Relaxed structures from a DFT study of these cases:
- B on Si's site with added H near the interface of amorphous SiO2 on amorphous InGaZnO4 (model 2)
- B on Si's site near the interface of amorphous SiO2 on amorphous InGaZnO4 (model 2)

They can include metastable forms and reference structures, such as a clean host or a free molecule. Learned potentials proposed many of the starting structures, and made any amorphous part.

A periodic cell (BGa20In20O150Si34Zn20, net moment 1 μB), relaxed in r2SCAN:
245
Lattice="11 0 0 0 11 0 0 0 26.7144" pbc="T T T"
In 8.4 5.757 0.064
In 0.019 9.033 0.08
Zn 9.052 1.155 0.231
O 7.011 1.426 0.154
O 3.55 9.057 0.161
O 7.276 3.927 0.518
Zn 10.744 3.515 0.613
O 6.718 6.887 0.738
O 6.83 9.47 0.911
Zn 5.923 0.157 1.002
O 9.77 10.549 1
Ga 2.567 10.527 1.112
Zn 2.681 7.568 1.245
O 9.763 7.822 1.318
Zn 2.374 2.559 1.713
O 3.97 6.241 1.693
O 4.25 0.05 1.806
O 9.555 2.411 1.786
O 1.463 9.181 1.816
O 1.03 4.078 2.017
O 9.077 5.329 2.084
O 1.646 0.859 2.159
In 8.514 9.229 2.278
Zn 10.582 0.731 2.446
Zn 10.716 6.543 2.356
In 7.902 3.433 2.58
In 5.73 6.66 2.593
O 1.495 6.835 2.943
O 3.551 3.333 2.954
In 2.845 5.245 3.19
O 6.607 2 3.36
O 7.473 7.64 3.459
Ga 4.565 10.263 3.478
O 8.938 10.827 3.543
O 6.754 5.065 3.643
Ga 1.628 8.59 3.642
O 3.533 8.757 3.717
In 0.062 3.61 3.793
Ga 8.493 5.982 3.83
O 6.366 10.189 3.766
Zn 4.821 2.396 4.019
O 0.162 1.638 4.246
Zn 1.921 0.833 4.267
Ga 7.362 0.668 4.43
O 9.145 4.068 4.4
O 4.437 6.261 4.421
O 10.069 6.729 4.424
O 3.86 0.631 4.498
O 0.913 10.016 4.617
O 1.54 4.641 5.074
Zn 6.877 8.678 5.119
Zn 10.082 0.103 5.152
Ga 5.727 5.145 5.33
Ga 3.712 7.718 5.461
O 1.784 7.78 5.548
O 4.563 3.645 5.594
O 8.623 1.349 5.655
O 5.022 9.018 5.971
Ga 2.761 3.618 6.129
In 0.24 6.334 6.122
O 6.637 6.738 6.132
O 8.301 9.571 6.096
O 6.164 0.973 6.243
O 2.351 1.802 6.279
In 9.017 3.256 6.412
O 7.03 4.231 6.415
In 4.294 0.079 6.521
Ga 1.076 9.482 6.462
O 10.974 10.975 6.932
O 3.963 6.679 7.04
O 9.533 5.319 7.13
Zn 7.845 0.398 7.29
Zn 6.132 2.697 7.274
Ga 7.717 5.801 7.335
O 2.677 9.886 7.261
Ga 0.876 1.493 7.409
O 10.873 3.029 7.41
O 10.852 8.322 7.442
Zn 5.554 7.755 7.498
Ga 9.032 8.839 7.576
O 2.798 4.112 7.89
O 8.023 2.284 8.135
O 1.048 6.095 8.182
Ga 2.952 5.947 8.362
O 8.174 7.416 8.372
O 4.396 0.625 8.595
Zn 10.962 4.517 8.664
O 8.354 10.134 8.779
Zn 3.321 2.507 8.87
O 5.392 3.068 9.016
O 1.642 1.444 9.087
O 7.164 5.257 9.082
O 5.393 8.75 9.059
Ga 0.637 7.817 9.226
In 3.505 9.715 9.175
O 2.549 7.74 9.549
Ga 8.569 2.716 9.816
O 4.128 5.732 9.825
Ga 8.683 6.186 9.835
Ga 5.632 4.649 9.94
O 0.488 9.584 10.024
Zn 9.825 10.585 9.994
O 9.928 1.518 10.16
O 9.467 4.396 10.158
O 10.297 7.085 10.239
In 7.023 8.964 10.285
In 5.258 1.344 10.429
Ga 0.66 2.009 10.508
O 1.021 3.822 10.833
O 3.669 2.639 10.853
O 7.334 2.178 11.12
Ga 3.647 7.064 11.131
O 3.447 10.594 11.058
O 7.851 7.136 11.206
O 6.087 10.633 11.317
O 8.722 9.764 11.51
Ga 2.714 3.908 11.668
O 5.91 4.752 11.77
In 1.514 10.131 11.755
Zn 10.57 4.686 11.915
O 5.253 7.839 11.858
O 0.858 1.122 12.092
O 2.942 5.679 12.25
In 9.619 7.967 12.26
O 2.645 8.264 12.275
In 7.654 0.417 12.42
Zn 6.906 3.395 12.708
In 4.34 9.603 12.711
In 6.662 6.436 12.809
O 10.723 6.313 12.854
Zn 1.412 7.049 13.185
O 0.222 9.066 13.311
O 2.571 3.405 13.439
O 6.122 1.825 13.478
O 10.341 3.539 13.634
O 8.005 4.719 13.653
O 2.328 10.515 13.797
O 8.949 0.888 13.851
In 0.903 2.104 13.891
O 8.116 7.686 13.859
O 5.482 10.424 14.163
In 3.427 5.075 14.278
O 5.237 6.229 14.424
Si 1.032 9.874 14.498
Si 9.191 4.15 14.639
Si 5.478 0.947 14.681
O 0.059 0.08 15.019
O 2.125 6.508 15.07
Si 9.407 0.168 15.196
O 4.028 1.478 15.173
Si 8.113 8.24 15.385
O 8.712 9.731 15.385
O 8.474 3.047 15.599
O 1.571 2.508 15.744
O 9.849 5.164 15.747
Si 5.26 7.211 15.749
O 3.989 8.217 15.669
O 1.385 8.922 15.751
O 6.55 1.142 15.918
O 6.568 8.108 15.879
Si 3.103 2.393 16.117
O 3.88 3.931 16.14
Si 2.465 7.768 16.055
O 8.978 7.446 16.483
O 9.253 1.022 16.555
B 8.674 2.244 16.695
O 5.056 6.165 16.97
Si 9.397 6.004 17.063
Si 4.719 4.646 17.401
O 3.148 1.889 17.637
O 2.452 7.488 17.63
O 6.04 3.812 17.717
O 8.156 5.309 17.848
O 8.376 2.663 17.96
O 10.552 6.232 18.175
O 0.749 0.742 18.416
Si 7.503 3.938 18.418
O 3.763 4.664 18.679
Si 2.023 1.728 18.78
O 1.411 3.149 19.246
Si 2.571 7.874 19.197
O 9.877 9.743 19.29
O 3.003 9.405 19.471
Si 10.863 0.022 19.583
Si 10.86 6.536 19.744
O 3.687 6.972 19.909
O 1.156 7.489 19.855
O 2.91 1.04 19.953
O 7.374 3.932 20.031
Si 3.834 5.391 20.133
O 9.943 1.111 20.376
O 0.111 5.103 20.481
O 9.703 7.405 20.49
Si 2.576 10.569 20.529
Si 1.262 3.963 20.639
Si 9.306 8.969 20.645
O 0.978 10.479 20.642
O 5.26 5.236 20.806
O 2.649 4.728 20.999
O 7.715 9.034 21.002
Si 6.546 4.443 21.334
Si 9.414 0.577 21.822
O 1.003 2.845 21.779
O 7.792 0.526 21.928
O 9.842 9.965 21.871
O 3.217 10.461 21.979
O 5.971 3.216 22.223
O 7.42 5.457 22.207
O 5.67 9.861 22.343
Si 7.26 10.001 22.255
O 10.058 1.516 22.963
Si 4.419 10.611 23.025
Si 0.487 2.26 23.186
O 4.893 1.113 23.356
O 9.667 4.984 23.395
O 8.845 7.396 23.372
Si 8.299 5.864 23.498
Si 5.365 2.631 23.587
O 7.859 9.717 23.745
O 1.41 1.21 24.027
O 4.018 3.385 24.159
O 0.518 3.483 24.229
O 0.974 6.013 24.286
Si 8.895 8.648 24.4
O 3.909 9.938 24.393
Si 10.816 4.896 24.5
O 6.509 2.791 24.738
O 3.242 7.368 24.811
O 7.572 5.605 24.889
O 10.329 9.161 24.858
Si 2.091 6.382 25.398
Si 4.025 8.676 25.385
O 5.609 8.337 25.459
Si 1.241 1.272 25.655
Si 3.509 3.528 25.69
O 8.187 8.14 25.803
O 2.801 4.965 25.899
O 10.256 4.91 26.045
O 10.821 1.837 26.198
O 2.42 2.371 26.233
O 1.566 10.815 26.268
Si 6.403 2.883 26.358
O 4.8 3.169 26.648
O 1.331 7.145 26.604
Si 6.762 8.24 26.556

A periodic cell (BGa20In20O150Si34Zn20, net moment 1 μB), relaxed in r2SCAN:
245
Lattice="11 0 0 0 11 0 0 0 26.7144" pbc="T T T"
In 8.453 5.779 0.097
In 0.044 9.038 0.077
Zn 9.084 1.159 0.242
O 7.045 1.435 0.198
O 3.564 9.044 0.165
O 7.3 3.941 0.535
Zn 10.783 3.513 0.608
O 6.744 6.891 0.746
O 6.84 9.47 0.92
Zn 5.953 0.165 1.034
O 9.797 10.547 1.005
Ga 2.594 10.518 1.116
Zn 2.693 7.554 1.239
O 9.778 7.812 1.302
Zn 2.409 2.55 1.714
O 3.991 6.233 1.69
O 4.272 0.041 1.817
O 9.592 2.422 1.794
O 1.48 9.177 1.816
O 1.071 4.074 2.008
O 9.122 5.33 2.097
O 1.678 0.854 2.161
In 8.533 9.23 2.273
Zn 10.616 0.73 2.447
Zn 10.742 6.564 2.37
In 7.929 3.436 2.584
In 5.75 6.662 2.591
O 1.524 6.84 2.942
O 3.569 3.319 2.977
In 2.865 5.239 3.181
O 6.634 2.001 3.359
O 7.5 7.642 3.453
Ga 4.594 10.257 3.49
O 8.964 10.833 3.529
O 6.783 5.073 3.642
Ga 1.66 8.594 3.643
O 3.564 8.748 3.713
In 0.085 3.608 3.776
Ga 8.523 5.992 3.834
O 6.398 10.19 3.766
Zn 4.851 2.382 4.033
O 0.184 1.639 4.236
Zn 1.958 0.846 4.273
Ga 7.398 0.67 4.424
O 9.177 4.09 4.4
O 4.457 6.258 4.424
O 10.095 6.753 4.432
O 3.904 0.617 4.522
O 0.953 10.024 4.618
Zn 10.103 0.099 5.141
O 1.56 4.66 5.055
Zn 6.911 8.676 5.118
Ga 5.755 5.154 5.324
Ga 3.738 7.714 5.461
O 8.657 1.377 5.637
O 4.601 3.647 5.595
O 1.814 7.787 5.552
O 5.048 9.019 5.967
O 8.362 9.577 6.048
Ga 2.787 3.626 6.086
In 0.266 6.35 6.133
O 6.647 6.772 6.131
O 2.354 1.821 6.209
O 6.197 0.98 6.254
In 9.044 3.299 6.404
O 7.053 4.264 6.415
In 4.349 0.055 6.55
Ga 1.121 9.504 6.465
O 0.002 10.995 6.917
O 9.545 5.378 7.145
O 3.984 6.689 7.056
Zn 7.895 0.449 7.275
Ga 0.888 1.537 7.345
Zn 6.152 2.719 7.274
Ga 7.726 5.845 7.33
O 2.714 9.89 7.287
O 10.906 3.09 7.388
Zn 5.549 7.785 7.518
O 10.906 8.351 7.461
Ga 9.094 8.87 7.534
O 2.819 4.1 7.85
O 8.041 2.338 8.094
O 1.093 6.133 8.202
Ga 2.973 5.912 8.347
O 8.182 7.494 8.377
O 4.436 0.628 8.635
Zn 0.027 4.538 8.71
O 8.446 10.193 8.722
Zn 3.391 2.499 8.82
O 1.699 1.455 8.994
O 5.428 3.062 9.031
O 7.129 5.339 9.065
O 5.394 8.786 9.079
In 3.485 9.777 9.237
Ga 0.679 7.858 9.265
O 2.584 7.797 9.637
Ga 8.603 2.742 9.77
Ga 8.692 6.212 9.824
Ga 5.614 4.668 9.91
O 4.044 5.678 9.865
Zn 9.956 10.617 9.936
O 9.982 1.557 10.014
O 9.451 4.432 10.138
In 7.152 8.988 10.132
O 0.608 9.62 10.079
O 10.307 7.121 10.226
Ga 0.71 2.063 10.381
In 5.224 1.353 10.546
O 1.008 3.901 10.71
O 3.623 2.673 10.808
O 7.409 2.159 11.077
O 3.495 10.678 11.149
Ga 3.585 7.091 11.163
O 7.848 7.17 11.178
O 6.173 10.576 11.28
O 8.819 9.77 11.407
Ga 2.704 4.009 11.57
O 5.858 4.729 11.737
O 0.835 1.182 11.941
Zn 10.55 4.689 11.911
O 5.223 7.735 11.855
In 1.541 10.203 11.906
In 7.78 0.414 12.312
O 2.86 5.752 12.268
In 9.616 7.967 12.256
O 2.685 8.409 12.435
Zn 6.888 3.378 12.636
In 4.582 9.576 12.594
O 10.747 6.324 12.844
In 6.653 6.399 12.764
O 5.985 1.751 13.191
Zn 1.412 7.111 13.248
O 2.537 3.423 13.323
O 8.102 4.797 13.368
O 0.143 9.073 13.401
O 10.283 3.433 13.572
O 9.062 0.624 13.832
In 0.961 2.055 13.8
O 8.042 7.729 13.81
O 1.762 10.978 14.001
O 5.421 10.438 14.208
In 3.386 4.998 14.284
Si 9.099 4.105 14.485
O 5.259 6.014 14.455
Si 5.439 1.012 14.552
Si 0.784 9.897 14.681
O 3.984 1.527 15.043
O 2.116 6.441 15.079
O 7.994 3.115 15.2
Si 9.175 0.016 15.323
Si 8.052 8.153 15.376
O 8.233 9.731 15.518
O 10.704 10.63 15.62
O 6.482 1.373 15.744
O 1.531 2.547 15.678
O 9.717 4.976 15.719
O 4.077 8.055 15.679
O 1.575 8.914 15.663
B 7.732 1.918 15.793
Si 5.268 6.971 15.798
Si 2.529 7.702 16.033
O 6.629 7.739 16.004
Si 3.043 2.323 16.076
O 3.837 3.831 16.215
O 8.751 1.189 16.349
O 9.162 7.416 16.291
Si 9.384 5.964 16.968
O 4.963 6 17.05
Si 4.742 4.461 17.458
O 3.07 1.699 17.55
O 6.146 3.692 17.635
O 2.413 7.449 17.605
O 8.053 5.424 17.745
O 10.513 6.139 18.114
O 0.692 0.635 18.405
O 8.619 2.89 18.424
Si 7.494 4.085 18.467
Si 1.981 1.608 18.734
O 3.963 4.392 18.852
O 1.407 3.051 19.191
Si 2.538 7.769 19.179
O 9.837 9.656 19.296
O 2.989 9.28 19.526
Si 10.834 10.926 19.59
Si 10.81 6.43 19.693
O 3.661 6.823 19.81
O 1.125 7.355 19.829
O 2.88 0.934 19.905
O 7.19 4.206 20.039
Si 3.793 5.28 20.208
O 9.93 1.024 20.387
O 0.011 4.976 20.404
O 9.665 7.31 20.453
Si 2.555 10.482 20.532
Si 1.18 3.856 20.579
Si 9.274 8.874 20.649
O 0.957 10.382 20.64
O 2.522 4.671 20.975
O 7.687 8.941 21.02
O 5.073 5.257 21.149
Si 6.463 4.534 21.455
O 0.934 2.74 21.726
Si 9.399 0.49 21.829
O 7.776 0.454 21.902
O 9.819 9.873 21.873
O 3.199 10.449 21.988
O 6.07 3.189 22.265
O 7.378 5.539 22.285
O 5.644 9.812 22.334
Si 7.234 9.939 22.25
O 10.041 1.422 22.979
Si 4.414 10.592 23.022
Si 0.461 2.198 23.166
O 4.924 1.089 23.34
O 9.659 4.979 23.393
O 8.907 7.405 23.407
Si 8.319 5.892 23.544
Si 5.412 2.597 23.605
O 7.834 9.693 23.747
O 1.415 1.184 24.02
O 0.5 3.45 24.173
O 4.064 3.362 24.163
O 0.994 5.979 24.275
Si 8.911 8.673 24.414
O 3.917 9.935 24.403
Si 10.826 4.869 24.481
O 6.542 2.756 24.77
O 3.253 7.362 24.806
O 7.607 5.629 24.939
O 10.332 9.222 24.867
Si 2.105 6.366 25.387
Si 4.038 8.666 25.387
O 5.621 8.327 25.464
Si 1.264 1.261 25.649
Si 3.54 3.517 25.688
O 8.206 8.166 25.816
O 2.827 4.953 25.887
O 10.282 4.887 26.032
O 10.85 1.833 26.198
O 2.447 2.36 26.218
O 1.591 10.808 26.271
Si 6.431 2.885 26.387
O 1.343 7.132 26.592
Si 6.776 8.242 26.561
O 4.824 3.169 26.662

A periodic cell (BGa20In20O150Si34Zn20, charge +1), relaxed in r2SCAN:
245
Lattice="11 0 0 0 11 0 0 0 26.7144" pbc="T T T"
O 6.98 1.399 0.144
In 0.008 9.038 0.084
Zn 9.019 1.167 0.219
O 3.543 9.051 0.169
O 7.247 3.888 0.505
Zn 10.725 3.522 0.6
O 6.7 6.849 0.73
Zn 5.885 0.099 0.926
O 6.832 9.437 0.897
O 9.747 10.576 1.038
Ga 2.564 10.523 1.119
Zn 2.665 7.57 1.245
O 9.778 7.888 1.376
Zn 2.355 2.56 1.688
O 3.952 6.238 1.687
O 4.248 0.045 1.809
O 9.541 2.413 1.784
O 1.458 9.188 1.829
O 1.018 4.078 2.007
O 9.063 5.343 2.043
O 1.644 0.857 2.191
Zn 10.711 6.537 2.324
In 8.479 9.237 2.306
Zn 10.57 0.751 2.456
In 7.891 3.436 2.569
In 5.721 6.65 2.581
O 1.49 6.842 2.928
O 3.507 3.311 2.976
In 2.831 5.243 3.18
O 6.611 2.023 3.406
O 7.463 7.638 3.456
Ga 4.582 10.257 3.476
O 6.754 5.066 3.626
Ga 1.616 8.592 3.648
O 8.967 10.858 3.557
O 3.528 8.764 3.721
In 0.064 3.617 3.789
Ga 8.498 5.983 3.801
O 6.394 10.19 3.76
Zn 4.808 2.394 4.013
O 0.143 1.631 4.233
Zn 1.929 0.86 4.304
O 9.143 4.056 4.381
O 4.434 6.251 4.409
O 10.078 6.712 4.406
O 3.879 0.616 4.517
Ga 7.342 0.685 4.469
O 0.893 10.023 4.632
O 1.539 4.656 5.064
Zn 6.901 8.661 5.129
Zn 10.079 0.045 5.172
Ga 5.736 5.142 5.313
Ga 3.716 7.712 5.445
O 1.784 7.786 5.54
O 4.572 3.64 5.601
O 8.663 1.322 5.686
O 5.044 9.009 5.956
Ga 2.763 3.641 6.117
In 0.232 6.335 6.131
O 6.633 6.737 6.121
O 8.367 9.552 6.06
O 6.21 0.959 6.231
O 2.312 1.831 6.219
In 9.04 3.278 6.41
O 7.047 4.229 6.384
In 4.344 0.036 6.527
Ga 1.099 9.476 6.476
O 10.989 10.989 6.919
O 3.959 6.68 7.023
O 9.539 5.326 7.103
Zn 6.134 2.711 7.242
Zn 7.878 0.41 7.335
Ga 7.731 5.809 7.313
O 2.696 9.896 7.268
Ga 0.878 1.516 7.398
O 10.873 3.045 7.434
O 10.872 8.331 7.45
Zn 5.552 7.737 7.499
Ga 9.046 8.838 7.586
O 2.795 4.119 7.885
O 8 2.302 8.122
O 1.058 6.097 8.187
Ga 2.958 5.97 8.366
O 8.188 7.407 8.356
O 4.422 0.642 8.582
Zn 0.049 4.489 8.748
Zn 3.356 2.516 8.848
O 8.362 10.135 8.766
O 5.372 3.09 8.971
O 7.177 5.241 9.045
O 5.401 8.769 9.031
O 1.686 1.458 9.055
Ga 0.65 7.828 9.24
In 3.521 9.733 9.198
O 2.559 7.761 9.553
Ga 8.58 2.696 9.818
O 4.161 5.778 9.803
Ga 8.696 6.161 9.819
Ga 5.644 4.669 9.917
O 0.476 9.584 10.045
O 9.961 1.507 10.089
Zn 9.789 10.571 10.056
O 9.465 4.377 10.165
O 10.306 7.072 10.227
In 6.981 8.916 10.333
In 5.272 1.353 10.449
Ga 0.683 1.984 10.489
O 3.688 2.679 10.815
O 1.015 3.822 10.771
O 7.322 2.139 11.076
Ga 3.696 7.094 11.146
O 3.471 10.615 11.077
O 7.865 7.096 11.185
O 6.055 10.615 11.296
O 8.679 9.72 11.508
Ga 2.7 3.933 11.639
O 5.919 4.742 11.734
In 1.547 10.115 11.757
Zn 10.54 4.625 11.948
O 5.308 7.888 11.86
O 0.895 1.108 12.066
O 2.972 5.691 12.228
In 9.638 7.956 12.25
O 2.715 8.284 12.292
In 7.542 0.353 12.502
Zn 6.934 3.387 12.666
O 10.8 6.304 12.783
In 6.686 6.404 12.795
In 4.385 9.672 12.803
Zn 1.464 7.068 13.194
O 0.289 9.045 13.305
O 6.132 1.866 13.442
O 2.542 3.407 13.391
O 8.076 4.717 13.536
O 10.33 3.459 13.612
O 9.046 0.727 13.728
O 8.172 7.595 13.829
O 2.395 10.512 13.807
In 0.916 2.061 13.891
O 5.71 10.517 14.158
In 3.432 5.047 14.268
O 5.252 6.202 14.384
Si 1.091 9.866 14.504
Si 9.142 4.042 14.607
Si 5.706 1.037 14.795
O 0.115 0.071 15.009
Si 9.451 0.071 15.129
O 2.153 6.51 15.059
O 4.22 1.493 15.282
O 8.872 9.577 15.328
O 8.27 2.979 15.434
Si 8.161 8.14 15.362
O 4.019 8.237 15.569
O 1.669 2.399 15.706
O 9.822 5.003 15.746
Si 5.28 7.215 15.69
O 6.592 8.108 15.793
O 1.422 8.916 15.758
O 6.755 1.244 15.995
Si 2.517 7.771 16.041
Si 3.184 2.364 16.145
O 3.834 3.964 16.132
O 9.111 0.959 16.399
B 8.019 1.904 16.421
O 8.916 7.27 16.476
O 5.043 6.203 16.926
Si 9.353 5.835 17.072
Si 4.612 4.723 17.408
O 2.567 7.506 17.614
O 3.162 1.931 17.686
O 7.978 2.422 17.77
O 5.858 3.846 17.815
O 8.138 5.091 17.831
O 10.498 6.122 18.179
O 0.74 0.76 18.423
Si 7.377 3.76 18.379
O 3.593 4.825 18.629
Si 2.013 1.745 18.802
Si 2.574 7.891 19.19
O 1.396 3.161 19.272
O 9.853 9.756 19.282
O 2.982 9.429 19.455
Si 10.843 0.034 19.578
Si 10.842 6.519 19.72
O 1.117 7.503 19.741
O 2.884 1.052 19.985
O 7.355 3.767 20.009
O 3.641 7.016 20.012
Si 3.804 5.422 20.131
O 9.921 1.112 20.387
O 0.142 5.132 20.524
O 9.692 7.404 20.463
Si 2.549 10.571 20.531
Si 9.291 8.966 20.629
O 0.951 10.479 20.64
Si 1.273 3.973 20.666
O 5.283 5.197 20.664
O 2.679 4.704 21.036
O 7.699 9.024 21
Si 6.53 4.383 21.264
Si 9.401 0.564 21.829
O 0.998 2.851 21.803
O 9.823 9.949 21.872
O 7.78 0.51 21.964
O 3.185 10.424 21.984
O 7.424 5.403 22.126
O 5.897 3.231 22.216
Si 7.245 9.981 22.258
O 5.653 9.855 22.354
O 10.054 1.496 22.976
Si 4.391 10.596 23.018
Si 0.476 2.248 23.193
O 4.835 1.109 23.345
O 9.648 4.935 23.377
Si 8.273 5.812 23.437
O 8.841 7.344 23.361
Si 5.31 2.624 23.57
O 7.832 9.661 23.752
O 1.398 1.196 24.044
O 3.969 3.377 24.167
O 0.508 3.463 24.255
O 0.942 6.006 24.295
Si 8.877 8.595 24.387
O 3.897 9.93 24.403
Si 10.793 4.877 24.486
O 6.456 2.763 24.728
O 7.515 5.548 24.817
O 3.216 7.357 24.83
O 10.297 9.139 24.874
Si 2.058 6.373 25.407
Si 4.011 8.663 25.384
O 5.593 8.316 25.464
Si 1.214 1.263 25.662
Si 3.474 3.522 25.695
O 8.182 8.059 25.797
O 2.762 4.955 25.921
O 10.218 4.901 26.032
O 10.794 1.824 26.213
O 2.389 2.361 26.259
Si 6.361 2.853 26.342
O 1.533 10.808 26.296
Si 6.756 8.2 26.545
O 1.302 7.142 26.618
O 4.765 3.155 26.657
In 8.335 5.692 26.704

A periodic cell (BGa20In20O150Si34Zn20, charge +1), relaxed in r2SCAN:
245
Lattice="11 0 0 0 11 0 0 0 26.7144" pbc="T T T"
In 8.368 5.723 0.026
In 0.023 9.049 0.096
Zn 9.041 1.177 0.227
O 7.001 1.421 0.164
O 3.554 9.065 0.175
O 7.264 3.914 0.522
Zn 10.743 3.531 0.605
O 6.716 6.873 0.742
O 6.833 9.457 0.915
Zn 5.902 0.129 0.951
O 9.761 10.583 1.045
Ga 2.576 10.535 1.123
Zn 2.678 7.58 1.248
O 9.781 7.884 1.371
Zn 2.371 2.567 1.692
O 3.961 6.244 1.691
O 4.257 0.06 1.816
O 9.559 2.426 1.794
O 1.467 9.199 1.831
O 1.033 4.085 2.014
O 9.079 5.349 2.065
O 1.654 0.868 2.194
Zn 10.716 6.551 2.345
In 8.488 9.241 2.308
Zn 10.579 0.754 2.463
In 7.9 3.44 2.579
In 5.727 6.657 2.587
O 1.497 6.85 2.935
O 3.524 3.321 2.976
In 2.835 5.248 3.181
O 6.617 2.023 3.405
O 7.469 7.644 3.464
Ga 4.585 10.263 3.48
O 6.759 5.07 3.635
O 8.966 10.86 3.561
Ga 1.624 8.6 3.65
O 3.534 8.768 3.724
In 0.064 3.618 3.788
Ga 8.499 5.989 3.817
O 6.393 10.193 3.77
Zn 4.815 2.397 4.017
O 0.146 1.634 4.238
Zn 1.932 0.863 4.307
O 9.147 4.063 4.393
O 4.437 6.255 4.414
O 10.077 6.724 4.42
O 3.881 0.622 4.519
Ga 7.345 0.686 4.473
O 0.895 10.027 4.633
O 1.541 4.657 5.065
Zn 6.898 8.666 5.134
Zn 10.08 0.053 5.175
Ga 5.735 5.146 5.319
Ga 3.717 7.714 5.451
O 1.787 7.79 5.545
O 4.575 3.64 5.606
O 8.66 1.325 5.691
O 5.042 9.011 5.964
Ga 2.763 3.638 6.117
In 0.236 6.337 6.131
O 6.637 6.739 6.127
O 8.358 9.561 6.071
O 6.207 0.965 6.235
O 2.312 1.828 6.223
In 9.032 3.275 6.415
O 7.045 4.234 6.396
In 4.341 0.043 6.529
Ga 1.095 9.477 6.477
O 10.986 10.987 6.925
O 3.959 6.677 7.028
O 9.538 5.325 7.12
Zn 6.127 2.715 7.248
Zn 7.871 0.412 7.337
Ga 7.728 5.811 7.325
O 2.693 9.9 7.266
Ga 0.877 1.515 7.401
O 10.869 3.042 7.427
O 10.867 8.33 7.449
Zn 5.551 7.738 7.503
Ga 9.043 8.841 7.588
O 2.796 4.115 7.883
O 7.993 2.303 8.134
O 1.05 6.094 8.183
Ga 2.95 5.961 8.363
O 8.182 7.415 8.366
O 4.419 0.643 8.584
Zn 0.003 4.505 8.717
O 8.353 10.134 8.776
Zn 3.349 2.518 8.857
O 5.375 3.092 8.985
O 5.395 8.766 9.036
O 1.679 1.459 9.061
O 7.167 5.255 9.059
Ga 0.639 7.825 9.239
In 3.514 9.729 9.19
O 2.548 7.753 9.545
Ga 8.57 2.703 9.829
O 4.137 5.754 9.813
Ga 8.684 6.175 9.833
Ga 5.638 4.671 9.93
O 0.461 9.587 10.033
O 9.954 1.516 10.086
Zn 9.783 10.583 10.055
O 9.459 4.386 10.166
O 10.297 7.076 10.235
In 6.99 8.938 10.315
In 5.282 1.359 10.438
Ga 0.674 1.998 10.488
O 3.689 2.668 10.827
O 1.02 3.826 10.783
O 7.325 2.15 11.106
Ga 3.661 7.075 11.139
O 3.437 10.606 11.063
O 7.851 7.116 11.201
O 6.058 10.623 11.285
O 8.678 9.748 11.53
Ga 2.704 3.923 11.649
O 5.926 4.752 11.748
O 5.27 7.866 11.85
In 1.51 10.123 11.752
Zn 10.559 4.65 11.925
O 0.861 1.12 12.071
O 2.955 5.682 12.243
In 9.614 7.963 12.264
O 2.661 8.267 12.275
In 7.54 0.353 12.519
Zn 6.918 3.389 12.692
In 4.329 9.629 12.749
O 10.754 6.306 12.809
In 6.664 6.426 12.812
Zn 1.43 7.052 13.196
O 0.238 9.045 13.301
O 6.066 1.867 13.441
O 2.548 3.399 13.404
O 10.344 3.525 13.628
O 8.02 4.709 13.621
O 8.959 0.868 13.809
O 2.34 10.504 13.791
In 0.901 2.079 13.891
O 8.134 7.653 13.854
O 5.609 10.482 14.089
In 3.418 5.046 14.284
O 5.228 6.216 14.399
Si 1.038 9.866 14.494
Si 9.184 4.131 14.631
Si 5.565 0.989 14.74
O 0.061 0.078 14.982
O 2.127 6.502 15.064
Si 9.401 0.16 15.171
O 4.064 1.442 15.19
O 8.738 9.704 15.349
Si 8.117 8.224 15.378
O 8.448 3.044 15.581
O 3.988 8.222 15.62
O 1.605 2.48 15.723
O 9.84 5.153 15.732
Si 5.255 7.207 15.721
O 1.383 8.915 15.745
O 6.561 8.108 15.837
O 6.635 1.17 15.908
Si 2.473 7.767 16.047
Si 3.132 2.358 16.123
O 3.882 3.915 16.129
O 9.264 1.015 16.523
O 8.954 7.419 16.487
B 8.585 2.189 16.661
O 5.042 6.165 16.94
Si 9.384 5.978 17.065
Si 4.694 4.654 17.397
O 2.485 7.499 17.621
O 3.147 1.886 17.651
O 6 3.82 17.748
O 8.156 5.255 17.836
O 8.295 2.6 17.931
O 10.538 6.216 18.173
O 0.745 0.741 18.426
Si 7.479 3.899 18.416
O 3.713 4.701 18.653
Si 2.02 1.726 18.792
Si 2.573 7.882 19.194
O 1.406 3.148 19.254
O 9.866 9.746 19.3
O 2.999 9.413 19.472
Si 10.857 0.022 19.592
Si 10.856 6.535 19.739
O 1.147 7.496 19.824
O 3.678 6.981 19.927
O 2.901 1.043 19.972
O 7.386 3.899 20.033
Si 3.826 5.396 20.121
O 9.939 1.109 20.391
O 0.119 5.111 20.488
O 9.702 7.404 20.492
Si 2.567 10.567 20.536
Si 1.265 3.967 20.643
Si 9.301 8.967 20.653
O 0.97 10.475 20.651
O 5.269 5.222 20.754
O 2.658 4.722 21.004
O 7.711 9.027 21.02
Si 6.548 4.441 21.315
Si 9.413 0.572 21.836
O 1.002 2.854 21.791
O 9.836 9.958 21.887
O 7.792 0.521 21.958
O 3.205 10.446 21.991
O 5.964 3.239 22.234
O 7.421 5.471 22.178
Si 7.255 9.995 22.269
O 5.665 9.864 22.362
O 10.062 1.51 22.979
Si 4.409 10.615 23.027
Si 0.487 2.262 23.19
O 4.868 1.125 23.349
O 9.656 4.965 23.392
O 8.871 7.383 23.39
Si 8.294 5.858 23.477
Si 5.349 2.639 23.582
O 7.844 9.695 23.765
O 1.411 1.214 24.041
O 4.005 3.394 24.169
O 0.518 3.481 24.244
O 0.959 6.021 24.296
Si 8.894 8.64 24.41
O 3.913 9.954 24.413
Si 10.808 4.894 24.494
O 6.489 2.78 24.745
O 3.229 7.379 24.828
O 7.544 5.592 24.859
O 10.312 9.188 24.89
Si 2.076 6.391 25.406
Si 4.024 8.683 25.39
O 5.606 8.333 25.472
Si 1.232 1.279 25.662
Si 3.497 3.539 25.695
O 8.195 8.108 25.816
O 2.785 4.973 25.914
O 10.241 4.915 26.042
O 10.812 1.84 26.214
O 2.408 2.38 26.254
O 1.554 10.827 26.297
Si 6.383 2.875 26.359
O 1.318 7.156 26.617
Si 6.765 8.224 26.558
O 4.785 3.173 26.662
